Relaxed point defects in CuGe2N3 (Cmc21)

Each is one defect in a periodic cell, named by the atoms that it adds and removes. Nearby atoms may have rearranged, and its site needn't be the most stable one. Unless it was free, the lattice is the bulk crystal's, which may come from another functional.

One N vacancy (Cu12Ge24N35, charge -3), loosely relaxed in r2SCAN+rVV10:
71
Lattice="9.4778 0 0 0 0 -10.298 4.7389 8.2038 -5.149" pbc="T T T"
N 12.506 7.404 -13.558
N 6.469 7.349 -13.546
N 9.476 7.139 -13.411
Ge 11.05 6.384 -12.88
Cu 4.735 6.334 -12.821
Ge 7.937 6.381 -12.844
N 3.025 3.531 -11.057
N 6.499 3.563 -10.979
N 7.719 6.283 -10.973
N 11.198 6.33 -11.05
N 4.756 1.066 -10.794
N 9.536 3.819 -10.819
N 4.713 6.524 -10.826
Ge 6.312 1.825 -10.273
Ge 3.194 1.852 -10.274
Cu 9.482 1.891 -10.255
Ge 7.972 4.54 -10.276
Ge 6.267 7.277 -10.284
Ge 12.608 7.26 -10.275
Cu 4.684 4.555 -10.212
Cu 9.518 7.294 -10.183
Ge 11.111 4.596 -10.057
N 3.08 1.828 -8.396
N 6.521 1.917 -8.397
N 7.731 4.653 -8.397
N 12.389 7.314 -8.416
N 6.41 7.364 -8.405
N 9.522 1.702 -8.242
N 4.681 4.383 -8.227
N 9.411 7.287 -8.191
Ge 2.933 3.769 -7.801
Ge 10.853 6.087 -7.799
Ge 1.613 0.911 -7.726
Cu 4.77 0.891 -7.661
Ge 7.961 0.92 -7.695
Ge 6.24 3.663 -7.711
Cu 4.65 6.325 -7.683
Ge 7.903 6.42 -7.725
Cu 9.397 3.602 -7.584
N 1.753 0.808 -5.842
N 7.767 0.832 -5.819
N 3.068 3.54 -5.767
N 6.515 3.548 -5.836
N 7.714 6.283 -5.839
N 11.181 6.345 -5.757
N 4.762 1.035 -5.663
N 4.736 6.552 -5.679
N 9.52 3.806 -5.621
Ge 3.2 1.815 -5.138
Ge 6.31 1.815 -5.135
Cu 9.494 1.864 -5.064
Cu 4.734 4.603 -5.145
Ge 7.943 4.561 -5.128
Ge 11.115 4.583 -5.15
Ge 6.295 7.288 -5.126
Cu 9.468 7.326 -5.107
Ge 12.635 7.288 -5.141
N 2.968 1.883 -3.272
N 6.497 1.911 -3.263
N 7.744 4.644 -3.251
N 11.238 4.64 -3.265
N 9.441 1.663 -3.066
N 4.757 4.403 -3.135
Ge 7.89 0.827 -2.57
Ge 1.536 0.907 -2.554
Ge 3.194 3.625 -2.581
Ge 6.3 3.642 -2.554
Cu 4.754 0.967 -2.483
Cu 9.513 3.631 -2.502
N 1.757 0.814 -0.683
N 7.752 0.832 -0.685

One N vacancy (Cu12Ge24N35, charge +1), relaxed in r2SCAN+rVV10:
71
Lattice="9.4778 0 0 0 0 -10.298 4.7389 8.2038 -5.149" pbc="T T T"
N 6.483 7.412 -13.559
N 12.483 7.42 -13.554
N 9.479 7.169 -13.39
Ge 7.922 6.4 -12.855
Ge 11.04 6.405 -12.854
Cu 4.745 6.466 -12.818
N 2.998 3.562 -10.984
N 6.479 3.558 -10.991
N 7.746 6.277 -10.974
N 11.208 6.281 -10.975
N 4.732 1.05 -10.845
N 4.739 6.528 -10.815
N 9.479 3.697 -10.729
Ge 3.188 1.824 -10.288
Ge 6.277 1.823 -10.288
Ge 7.916 4.54 -10.271
Ge 11.039 4.544 -10.269
Ge 6.3 7.293 -10.289
Ge 12.657 7.296 -10.293
Cu 4.749 4.596 -10.235
Cu 9.469 7.353 -10.236
Cu 9.46 1.84 -9.859
N 3.044 1.903 -8.4
N 6.417 1.9 -8.397
N 7.764 4.594 -8.382
N 11.18 4.59 -8.379
N 6.489 7.381 -8.401
N 12.467 7.381 -8.406
N 4.733 4.446 -8.247
N 9.477 7.123 -8.249
Ge 1.482 0.993 -7.756
Ge 7.997 1.01 -7.768
Cu 4.732 0.911 -7.688
Cu 9.476 3.189 -7.733
Ge 3.197 3.653 -7.699
Ge 6.273 3.654 -7.703
Cu 4.751 6.377 -7.661
Ge 7.922 6.364 -7.707
Ge 11.035 6.364 -7.71
N 1.745 0.82 -5.864
N 7.741 0.823 -5.873
N 3.003 3.56 -5.825
N 6.471 3.563 -5.829
N 9.477 3.806 -5.763
N 7.739 6.297 -5.83
N 11.215 6.295 -5.832
N 4.743 1.069 -5.68
N 4.738 6.538 -5.674
Cu 9.474 1.86 -5.186
Ge 3.176 1.816 -5.135
Ge 6.309 1.817 -5.141
Cu 4.734 4.617 -5.071
Ge 7.923 4.551 -5.145
Ge 11.03 4.55 -5.143
Ge 6.3 7.287 -5.13
Cu 9.474 7.317 -5.087
Ge 12.653 7.286 -5.128
N 2.995 1.916 -3.253
N 6.481 1.91 -3.257
N 7.753 4.649 -3.264
N 11.201 4.655 -3.261
N 9.476 1.683 -3.135
N 4.739 4.463 -3.078
Ge 3.185 3.664 -2.566
Ge 6.293 3.659 -2.573
Ge 1.544 0.925 -2.548
Cu 4.754 0.855 -2.538
Ge 7.932 0.924 -2.547
Cu 9.482 3.599 -2.465
N 1.691 0.854 -0.643
N 7.774 0.85 -0.643

One N vacancy (Cu12Ge24N35, charge -1), loosely relaxed in r2SCAN+rVV10:
71
Lattice="9.4778 0 0 0 0 -10.298 4.7389 8.2038 -5.149" pbc="T T T"
N 6.533 7.355 -13.556
N 12.491 7.472 -13.536
N 9.509 7.125 -13.407
Ge 7.954 6.366 -12.866
Ge 11.085 6.42 -12.857
Cu 4.754 6.473 -12.813
N 2.998 3.559 -10.988
N 6.472 3.56 -10.994
N 7.749 6.259 -10.985
N 11.224 6.273 -10.976
N 4.726 1.042 -10.891
N 4.744 6.534 -10.803
N 9.479 3.709 -10.739
Ge 3.202 1.819 -10.281
Ge 6.243 1.823 -10.283
Ge 7.913 4.534 -10.265
Ge 11.039 4.541 -10.264
Ge 6.316 7.299 -10.298
Ge 12.658 7.308 -10.288
Cu 4.739 4.596 -10.233
Cu 9.471 7.306 -10.246
Cu 9.409 1.9 -9.82
N 3.137 1.919 -8.421
N 6.249 1.92 -8.422
N 7.715 4.622 -8.399
N 11.199 4.606 -8.384
N 6.496 7.386 -8.403
N 12.461 7.391 -8.396
N 4.715 4.516 -8.226
N 9.48 7.107 -8.247
Ge 1.5 1.01 -7.813
Ge 7.937 1.165 -7.789
Cu 9.429 3.117 -7.669
Ge 3.206 3.644 -7.719
Ge 6.234 3.657 -7.73
Ge 7.916 6.361 -7.71
Ge 11.042 6.363 -7.701
Cu 4.694 0.823 -7.621
Cu 4.747 6.435 -7.64
N 1.765 0.808 -5.849
N 7.709 0.812 -5.847
N 3.011 3.552 -5.834
N 6.464 3.551 -5.846
N 9.492 3.803 -5.753
N 7.741 6.278 -5.836
N 11.235 6.297 -5.823
N 4.742 6.557 -5.652
N 4.737 1.048 -5.635
Cu 9.481 1.836 -5.224
Ge 7.921 4.528 -5.16
Ge 3.169 1.804 -5.135
Ge 6.303 1.805 -5.133
Ge 11.048 4.55 -5.144
Cu 4.735 4.61 -5.083
Ge 6.318 7.285 -5.111
Cu 9.474 7.331 -5.097
Ge 12.664 7.315 -5.098
N 2.993 1.924 -3.253
N 6.482 1.915 -3.252
N 7.774 4.607 -3.274
N 11.223 4.658 -3.263
N 9.481 1.674 -3.139
N 4.746 4.463 -3.082
Cu 4.741 0.858 -2.568
Ge 3.196 3.661 -2.564
Ge 6.297 3.658 -2.573
Ge 1.552 0.922 -2.543
Ge 7.932 0.929 -2.54
Cu 9.5 3.592 -2.47
N 1.724 0.836 -0.657
N 7.754 0.86 -0.647

One N vacancy (Cu12Ge24N35, charge -2, atomic moments summing to 0.8 μB), loosely relaxed in r2SCAN+rVV10:
71
Lattice="9.4778 0 0 0 0 -10.298 4.7389 8.2038 -5.149" pbc="T T T"
N 12.496 7.393 -13.576
N 6.47 7.344 -13.547
N 9.484 7.126 -13.422
Ge 11.053 6.378 -12.872
Cu 4.727 6.339 -12.823
Ge 7.938 6.38 -12.848
N 2.999 3.54 -11.007
N 6.499 3.563 -10.975
N 7.725 6.284 -10.976
N 11.213 6.318 -11.03
N 4.756 1.063 -10.794
N 9.539 3.815 -10.793
N 4.72 6.525 -10.83
Ge 3.189 1.83 -10.268
Ge 6.312 1.825 -10.268
Cu 9.472 1.88 -10.25
Ge 7.96 4.546 -10.272
Ge 6.274 7.278 -10.283
Ge 12.628 7.277 -10.281
Cu 4.677 4.573 -10.204
Cu 9.525 7.3 -10.187
Ge 11.085 4.611 -10.045
N 3.09 1.792 -8.39
N 6.526 1.912 -8.395
N 7.742 4.659 -8.393
N 12.392 7.336 -8.422
N 6.4 7.368 -8.404
N 9.526 1.705 -8.235
N 4.703 4.37 -8.226
N 9.373 7.323 -8.197
Ge 2.995 3.693 -7.809
Ge 10.836 6.184 -7.847
Ge 1.606 0.896 -7.717
Cu 4.784 0.856 -7.652
Ge 7.966 0.911 -7.706
Ge 6.266 3.654 -7.706
Cu 4.639 6.314 -7.686
Ge 7.883 6.425 -7.717
Cu 9.462 3.638 -7.617
N 1.752 0.811 -5.834
N 7.766 0.835 -5.829
N 3.06 3.541 -5.799
N 6.515 3.55 -5.831
N 7.714 6.283 -5.832
N 11.182 6.319 -5.827
N 4.757 1.04 -5.659
N 9.519 3.805 -5.652
N 4.729 6.535 -5.682
Ge 11.109 4.574 -5.157
Ge 12.628 7.279 -5.163
Ge 3.196 1.819 -5.132
Ge 6.31 1.816 -5.134
Cu 9.494 1.869 -5.061
Cu 4.73 4.587 -5.122
Ge 7.945 4.557 -5.127
Ge 6.283 7.28 -5.127
Cu 9.485 7.31 -5.12
N 2.962 1.901 -3.263
N 6.49 1.914 -3.261
N 11.234 4.64 -3.27
N 7.75 4.639 -3.249
N 9.441 1.679 -3.062
N 4.744 4.402 -3.115
Ge 7.89 0.849 -2.567
Ge 1.531 0.909 -2.552
Ge 3.18 3.635 -2.551
Ge 6.297 3.645 -2.552
Cu 4.74 0.998 -2.478
Cu 9.514 3.637 -2.487
N 1.751 0.808 -0.682
N 7.75 0.831 -0.683

One Ge vacancy (Cu12Ge23N36, charge -4), loosely relaxed in r2SCAN+rVV10:
71
Lattice="9.4778 0 0 0 0 -10.298 4.7389 8.2038 -5.149" pbc="T T T"
N 6.498 7.369 -13.55
N 12.458 7.369 -13.556
N 9.48 7.104 -13.4
Cu 4.73 6.331 -12.82
Ge 11.027 6.339 -12.754
Ge 7.937 6.354 -12.832
N 3.151 3.567 -10.993
N 6.411 3.572 -10.97
N 7.71 6.27 -10.972
N 11.13 6.44 -10.974
N 4.73 0.994 -10.756
N 9.564 3.806 -10.84
N 4.724 6.569 -10.826
Ge 6.277 1.826 -10.3
Ge 3.183 1.911 -10.31
Ge 8.036 4.476 -10.326
Ge 12.584 7.24 -10.31
Ge 6.292 7.275 -10.281
Cu 9.519 2.006 -10.195
Cu 4.655 4.618 -10.23
Cu 9.475 7.266 -10.212
N 3.024 1.909 -8.402
N 6.493 1.903 -8.41
N 7.723 4.643 -8.42
N 6.481 7.374 -8.401
N 12.466 7.374 -8.412
N 11.146 4.594 -8.264
N 9.484 1.624 -8.236
N 4.735 4.416 -8.216
N 9.484 7.175 -8.198
Cu 9.505 3.599 -7.759
Ge 1.588 0.915 -7.711
Cu 4.734 0.855 -7.677
Ge 7.921 0.888 -7.687
Ge 3.122 3.693 -7.736
Ge 6.296 3.65 -7.722
Ge 11.036 6.298 -7.745
Cu 4.725 6.372 -7.679
Ge 7.936 6.367 -7.726
N 1.764 0.821 -5.831
N 7.792 0.87 -5.804
N 3.021 3.543 -5.811
N 6.488 3.55 -5.84
N 7.717 6.275 -5.846
N 11.214 6.313 -5.816
N 4.747 1.059 -5.666
N 9.484 3.807 -5.666
N 4.737 6.563 -5.666
Ge 3.197 1.824 -5.117
Ge 6.309 1.81 -5.138
Cu 9.497 1.875 -5.104
Ge 7.923 4.548 -5.131
Cu 4.733 4.596 -5.137
Ge 11.06 4.565 -5.137
Ge 6.31 7.299 -5.128
Cu 9.474 7.272 -5.08
Ge 12.638 7.3 -5.122
N 2.998 1.9 -3.255
N 6.488 1.91 -3.259
N 7.688 4.642 -3.274
N 11.245 4.641 -3.269
N 4.727 4.401 -3.158
N 9.481 1.661 -3.112
Ge 7.927 0.898 -2.556
Ge 1.56 0.917 -2.546
Cu 4.74 0.909 -2.475
Ge 6.259 3.649 -2.538
Ge 3.181 3.652 -2.483
Cu 9.504 3.647 -2.441
N 1.762 0.82 -0.681
N 7.723 0.823 -0.689

One Ge vacancy (Cu12Ge23N36, charge -3, atomic moments summing to 0.9 μB), loosely relaxed in r2SCAN+rVV10:
71
Lattice="9.4778 0 0 0 0 -10.298 4.7389 8.2038 -5.149" pbc="T T T"
N 12.469 7.37 -13.55
N 6.496 7.372 -13.548
N 9.488 7.109 -13.402
Cu 4.736 6.331 -12.807
Ge 7.939 6.373 -12.841
Ge 11.038 6.352 -12.763
N 3.092 3.57 -10.992
N 6.427 3.566 -10.971
N 7.715 6.283 -10.973
N 11.132 6.402 -10.975
N 9.393 3.674 -10.937
N 4.734 1.012 -10.772
N 4.726 6.555 -10.813
Ge 6.277 1.821 -10.282
Ge 3.184 1.913 -10.312
Ge 7.954 4.523 -10.3
Ge 12.578 7.225 -10.304
Ge 6.285 7.287 -10.275
Cu 9.429 1.966 -10.192
Cu 4.639 4.601 -10.225
Cu 9.476 7.265 -10.206
N 3.025 1.912 -8.41
N 6.5 1.904 -8.4
N 7.728 4.649 -8.414
N 6.488 7.379 -8.398
N 12.47 7.375 -8.408
N 11.147 4.601 -8.297
N 9.488 1.623 -8.233
N 4.737 4.419 -8.221
N 9.49 7.17 -8.205
Cu 9.496 3.597 -7.76
Ge 3.117 3.695 -7.752
Cu 4.733 0.85 -7.666
Ge 1.598 0.919 -7.711
Ge 7.925 0.887 -7.677
Ge 6.289 3.648 -7.714
Ge 11.04 6.299 -7.746
Cu 4.731 6.367 -7.671
Ge 7.942 6.379 -7.714
N 1.765 0.824 -5.833
N 7.792 0.853 -5.799
N 3.024 3.55 -5.826
N 6.495 3.552 -5.835
N 7.721 6.279 -5.836
N 11.219 6.321 -5.821
N 4.753 1.06 -5.662
N 9.49 3.811 -5.671
N 4.741 6.564 -5.666
Ge 3.202 1.833 -5.123
Ge 6.316 1.809 -5.129
Cu 9.497 1.887 -5.088
Ge 7.931 4.548 -5.125
Cu 4.737 4.603 -5.128
Ge 11.068 4.569 -5.148
Ge 6.31 7.303 -5.127
Cu 9.479 7.293 -5.081
Ge 12.645 7.296 -5.116
N 3.007 1.906 -3.259
N 7.718 4.643 -3.255
N 11.247 4.64 -3.275
N 6.5 1.913 -3.249
N 9.491 1.677 -3.091
N 4.734 4.408 -3.147
Ge 7.933 0.893 -2.559
Ge 1.577 0.917 -2.546
Cu 4.751 0.898 -2.481
Cu 9.6 3.649 -2.487
Ge 3.193 3.651 -2.482
Ge 6.267 3.655 -2.546
N 1.754 0.826 -0.678
N 7.748 0.835 -0.675

One interstitial N atom (Cu12Ge24N37, charge +1), loosely relaxed in r2SCAN+rVV10:
73
Lattice="9.4778 0 0 0 0 -10.298 4.7389 8.2038 -5.149" pbc="T T T"
N 6.454 7.338 -13.553
N 12.512 7.375 -13.505
N 9.476 7.149 -13.362
Ge 11.045 6.339 -12.922
Cu 4.742 6.309 -12.785
Ge 7.918 6.383 -12.844
N 3.013 3.526 -11.075
N 6.483 3.572 -10.981
N 7.715 6.297 -10.974
N 11.193 6.266 -11.026
N 9.466 3.771 -10.889
N 4.773 1.078 -10.833
N 4.692 6.515 -10.792
Ge 11.052 4.505 -10.392
Ge 3.189 1.797 -10.333
Ge 6.323 1.838 -10.275
Cu 4.699 4.558 -10.276
Ge 7.936 4.561 -10.302
Ge 6.256 7.269 -10.276
Cu 9.496 7.269 -10.25
Ge 12.599 7.253 -10.253
Cu 9.505 1.871 -10.227
N 11.493 4.367 -8.587
N 3.074 1.751 -8.451
N 6.525 1.895 -8.399
N 7.792 4.662 -8.424
N 6.402 7.349 -8.399
N 12.408 7.377 -8.368
N 4.846 4.381 -8.296
N 9.324 7.36 -8.283
N 9.486 1.663 -8.232
Ge 1.577 0.872 -7.719
Ge 7.932 0.881 -7.663
Ge 3.398 3.453 -7.74
Ge 6.388 3.637 -7.72
Cu 4.668 6.273 -7.651
Ge 7.88 6.41 -7.725
Cu 4.799 0.871 -7.634
Cu 9.429 3.498 -7.554
N 10.73 4.893 -7.566
Ge 10.841 6.742 -7.523
N 3.061 3.507 -5.893
N 1.733 0.801 -5.842
N 7.74 0.805 -5.796
N 6.5 3.55 -5.845
N 7.747 6.29 -5.836
N 4.753 1.036 -5.659
N 4.725 6.545 -5.678
N 11.158 6.506 -5.667
N 9.46 3.726 -5.584
Ge 11.083 4.618 -5.404
Ge 3.181 1.791 -5.142
Ge 6.302 1.82 -5.124
Cu 9.482 1.838 -5.056
Cu 4.752 4.604 -5.13
Ge 7.909 4.559 -5.113
Ge 6.298 7.273 -5.133
Ge 12.696 7.356 -5.073
Cu 9.402 7.395 -5.023
N 11.239 4.648 -3.414
N 2.979 1.9 -3.288
N 6.513 1.929 -3.257
N 7.734 4.655 -3.249
N 9.492 1.682 -3.083
N 4.748 4.409 -3.144
Ge 3.168 3.657 -2.657
Ge 1.558 0.895 -2.57
Ge 6.29 3.658 -2.558
Cu 9.542 3.67 -2.636
Ge 7.944 0.928 -2.549
Cu 4.757 1.046 -2.518
N 1.74 0.807 -0.697
N 7.774 0.868 -0.672

One interstitial N atom (Cu12Ge24N37, charge -1, atomic moments summing to 1.8 μB), loosely relaxed in r2SCAN+rVV10:
73
Lattice="9.4778 0 0 0 0 -10.298 4.7389 8.2038 -5.149" pbc="T T T"
N 6.542 7.288 -13.477
N 12.443 7.291 -13.494
N 9.493 7.116 -13.382
Cu 4.755 6.309 -12.806
Ge 7.961 6.344 -12.821
Ge 11.026 6.344 -12.826
N 3.02 3.559 -10.989
N 6.487 3.557 -10.991
N 11.208 6.269 -10.954
N 9.489 3.865 -10.876
N 7.776 6.269 -10.949
N 4.751 1.066 -10.842
N 4.752 6.522 -10.814
Ge 3.185 1.806 -10.317
Ge 6.318 1.804 -10.319
Cu 9.502 2.063 -10.308
Cu 4.754 4.598 -10.251
Ge 7.912 4.555 -10.262
Ge 11.069 4.554 -10.267
Ge 6.327 7.263 -10.289
Ge 12.655 7.261 -10.288
Cu 9.489 7.357 -10.211
N 9.511 0.57 -9.233
N 6.588 1.866 -8.454
N 2.929 1.87 -8.449
N 7.731 4.661 -8.391
N 11.251 4.657 -8.396
N 6.481 7.345 -8.416
N 12.497 7.345 -8.416
N 4.755 4.328 -8.27
N 9.487 7.119 -8.219
Ge 1.41 0.884 -7.805
Ge 8.108 0.88 -7.813
Cu 4.763 0.892 -7.728
Ge 3.185 3.591 -7.719
Ge 6.325 3.586 -7.72
Cu 9.491 3.798 -7.659
Cu 4.758 6.282 -7.69
Ge 11.066 6.4 -7.655
Ge 7.909 6.405 -7.643
N 9.493 1.982 -7.204
N 2.972 3.535 -5.851
N 6.527 3.533 -5.852
N 1.821 0.747 -5.839
N 7.681 0.741 -5.846
N 7.67 6.368 -5.779
N 11.288 6.358 -5.789
N 4.751 1.062 -5.728
N 4.744 6.445 -5.727
N 9.483 3.954 -5.599
Cu 9.488 1.875 -5.287
Ge 3.191 1.79 -5.169
Ge 6.314 1.786 -5.172
Cu 4.751 4.546 -5.136
Ge 7.881 4.637 -5.11
Ge 11.087 4.627 -5.111
Cu 9.475 7.344 -5.081
Ge 12.798 7.375 -5.063
Ge 6.143 7.401 -5.039
N 9.491 1.635 -3.26
N 3.024 1.901 -3.296
N 6.483 1.898 -3.297
N 7.757 4.605 -3.234
N 11.223 4.601 -3.233
N 4.753 4.387 -3.133
Ge 1.578 0.897 -2.639
Ge 7.928 0.896 -2.635
Cu 9.486 3.516 -2.57
Ge 3.204 3.628 -2.571
Ge 6.303 3.626 -2.572
Cu 4.757 0.879 -2.547
N 1.804 0.836 -0.806
N 7.697 0.826 -0.801

One interstitial N atom (Cu12Ge24N37, charge -3), loosely relaxed in r2SCAN+rVV10:
73
Lattice="9.4778 0 0 0 0 -10.298 4.7389 8.2038 -5.149" pbc="T T T"
N 6.503 7.502 -13.606
N 12.474 7.357 -13.526
N 9.509 7.085 -13.406
Ge 7.897 6.453 -12.881
Ge 11.04 6.332 -12.784
Cu 4.799 6.392 -12.845
N 3.099 3.642 -11.278
N 6.495 3.583 -10.983
N 7.693 6.309 -11.01
N 11.199 6.174 -10.919
N 4.747 1.067 -10.803
N 9.474 3.779 -10.83
N 4.683 6.477 -10.834
Ge 3.168 1.928 -10.533
Ge 6.29 1.851 -10.262
Cu 4.689 4.529 -10.268
Ge 7.952 4.58 -10.289
Ge 12.607 7.23 -10.264
Ge 6.221 7.29 -10.318
Cu 9.389 1.812 -10.211
Ge 11.116 4.293 -10.158
Cu 9.481 7.153 -10.202
N 2.162 2.603 -9.195
N 6.499 1.904 -8.391
N 7.7 4.669 -8.413
N 6.436 7.357 -8.446
N 12.458 7.435 -8.391
N 4.691 4.375 -8.281
N 11.179 4.782 -8.302
N 9.434 1.686 -8.206
N 9.424 7.231 -8.19
Ge 1.661 1.106 -7.76
Ge 3.123 3.513 -7.762
Ge 7.924 0.884 -7.656
Ge 6.255 3.645 -7.724
Cu 9.469 3.646 -7.673
Cu 4.718 6.296 -7.695
Ge 7.884 6.409 -7.716
Ge 10.997 6.476 -7.678
Cu 5.039 0.668 -7.464
N 3.377 1.689 -7.323
N 1.559 0.808 -5.76
N 7.766 0.794 -5.782
N 6.484 3.541 -5.848
N 3.006 3.69 -5.789
N 7.698 6.317 -5.84
N 11.179 6.383 -5.805
N 9.447 3.861 -5.672
N 4.728 6.619 -5.707
N 4.858 0.913 -5.397
Ge 3.198 1.779 -5.42
Ge 11.026 4.614 -5.17
Cu 4.735 4.668 -5.232
Ge 6.288 7.389 -5.178
Ge 6.346 1.815 -5.074
Cu 9.432 1.923 -5.119
Ge 7.885 4.591 -5.136
Ge 12.644 7.313 -5.104
Cu 9.422 7.353 -5.08
N 3.019 1.925 -3.433
N 7.741 4.7 -3.261
N 11.213 4.667 -3.312
N 6.537 1.968 -3.2
N 4.813 4.479 -3.229
N 9.484 1.736 -3.109
Ge 3.234 3.674 -2.796
Ge 1.593 0.943 -2.719
Ge 6.305 3.703 -2.557
Cu 4.694 0.998 -2.543
Ge 7.963 0.953 -2.536
Cu 9.51 3.675 -2.516
N 1.782 0.818 -0.881
N 7.705 0.834 -0.674

One interstitial N atom (Cu12Ge24N37, charge -2, atomic moments summing to 0.9 μB), loosely relaxed in r2SCAN+rVV10:
73
Lattice="9.4778 0 0 0 0 -10.298 4.7389 8.2038 -5.149" pbc="T T T"
N 6.535 7.296 -13.481
N 12.45 7.296 -13.499
N 9.492 7.107 -13.377
Cu 4.757 6.305 -12.802
Ge 7.952 6.348 -12.818
Ge 11.034 6.347 -12.823
N 3.026 3.557 -10.989
N 6.484 3.554 -10.99
N 11.213 6.268 -10.951
N 9.489 3.924 -10.912
N 7.768 6.268 -10.946
N 4.753 1.07 -10.832
N 4.751 6.516 -10.809
Ge 3.183 1.801 -10.318
Ge 6.323 1.8 -10.317
Cu 9.506 2.175 -10.28
Ge 11.071 4.548 -10.261
Ge 7.911 4.55 -10.255
Ge 6.325 7.266 -10.293
Ge 12.655 7.264 -10.292
Cu 4.753 4.592 -10.247
Cu 9.485 7.353 -10.212
N 9.514 0.604 -9.29
N 6.591 1.86 -8.453
N 2.928 1.865 -8.449
N 7.728 4.663 -8.389
N 11.256 4.659 -8.395
N 6.488 7.335 -8.424
N 12.489 7.336 -8.422
N 4.757 4.321 -8.263
N 9.484 7.139 -8.215
Ge 1.377 0.899 -7.832
Ge 8.144 0.891 -7.842
Cu 4.766 0.892 -7.737
Ge 3.181 3.586 -7.72
Ge 6.33 3.58 -7.721
Cu 4.757 6.294 -7.7
Cu 9.497 3.901 -7.58
Ge 7.915 6.4 -7.631
Ge 11.055 6.395 -7.647
N 9.492 2.007 -7.215
N 7.683 0.739 -5.853
N 2.971 3.529 -5.851
N 6.526 3.526 -5.852
N 1.817 0.746 -5.846
N 11.286 6.341 -5.783
N 7.665 6.353 -5.769
N 4.751 1.06 -5.731
N 4.741 6.436 -5.731
N 9.479 3.936 -5.525
Cu 9.484 1.879 -5.298
Ge 3.186 1.783 -5.175
Ge 6.319 1.779 -5.177
Cu 4.749 4.54 -5.135
Ge 7.875 4.63 -5.097
Ge 11.087 4.619 -5.099
Cu 9.471 7.34 -5.081
Ge 12.802 7.381 -5.07
Ge 6.126 7.419 -5.042
N 9.493 1.607 -3.266
N 3.022 1.9 -3.303
N 6.492 1.898 -3.304
N 7.75 4.606 -3.219
N 11.234 4.602 -3.222
N 4.755 4.382 -3.132
Ge 1.585 0.883 -2.637
Ge 7.926 0.882 -2.633
Cu 9.489 3.469 -2.568
Ge 3.208 3.622 -2.568
Ge 6.302 3.62 -2.569
Cu 4.761 0.904 -2.544
N 1.899 0.771 -0.844
N 7.608 0.762 -0.836

One interstitial Cu atom (Cu13Ge24N36, charge +1), loosely relaxed in r2SCAN+rVV10:
73
Lattice="9.4778 0 0 0 0 -10.298 4.7389 8.2038 -5.149" pbc="T T T"
N 6.517 7.384 -13.549
N 12.506 7.386 -13.549
N 9.512 7.171 -13.395
Ge 7.965 6.399 -12.853
Ge 11.059 6.397 -12.853
Cu 4.776 6.377 -12.809
N 3.022 3.572 -10.977
N 6.521 3.572 -10.978
N 7.759 6.358 -10.984
N 11.259 6.355 -10.985
Cu 9.518 1.112 -10.856
N 4.772 1.082 -10.812
N 9.507 3.992 -10.849
N 4.77 6.546 -10.823
Ge 3.226 1.842 -10.272
Ge 6.32 1.84 -10.272
Ge 7.895 4.649 -10.279
Ge 11.123 4.646 -10.281
Ge 6.317 7.316 -10.279
Ge 12.701 7.315 -10.277
Cu 4.774 4.61 -10.238
Cu 9.504 7.36 -10.224
Cu 9.507 2.786 -9.444
N 3.009 1.941 -8.407
N 6.542 1.94 -8.408
N 7.751 4.694 -8.394
N 11.272 4.691 -8.397
N 6.512 7.374 -8.411
N 12.511 7.375 -8.409
N 4.774 4.435 -8.251
N 9.512 7.188 -8.238
N 9.512 1.696 -8.004
Ge 1.625 0.901 -7.677
Cu 4.768 0.908 -7.682
Ge 7.922 0.901 -7.675
Ge 3.225 3.677 -7.697
Ge 6.323 3.674 -7.696
Cu 4.777 6.379 -7.654
Ge 7.965 6.419 -7.68
Ge 11.059 6.416 -7.682
Cu 9.523 3.911 -7.46
N 1.787 0.842 -5.812
N 7.755 0.84 -5.811
N 3.028 3.571 -5.829
N 6.514 3.57 -5.829
N 7.79 6.278 -5.807
N 11.23 6.277 -5.81
N 4.771 1.075 -5.695
N 4.769 6.487 -5.661
N 9.508 3.775 -5.552
Ge 3.229 1.838 -5.134
Ge 6.313 1.837 -5.135
Cu 9.506 1.813 -5.081
Ge 11.075 4.549 -5.093
Cu 4.765 4.556 -5.069
Ge 7.942 4.551 -5.093
Ge 6.343 7.238 -5.118
Ge 12.675 7.239 -5.118
Cu 9.511 7.347 -5.09
N 3.05 1.936 -3.266
N 6.499 1.934 -3.268
N 7.769 4.656 -3.225
N 11.253 4.653 -3.225
N 9.512 1.689 -3.093
N 4.774 4.442 -3.084
Ge 1.627 0.91 -2.62
Ge 7.921 0.911 -2.617
Cu 4.776 0.92 -2.51
Cu 9.509 3.585 -2.503
Ge 3.226 3.666 -2.548
Ge 6.321 3.664 -2.549
N 1.905 0.741 -0.747
N 7.648 0.744 -0.742
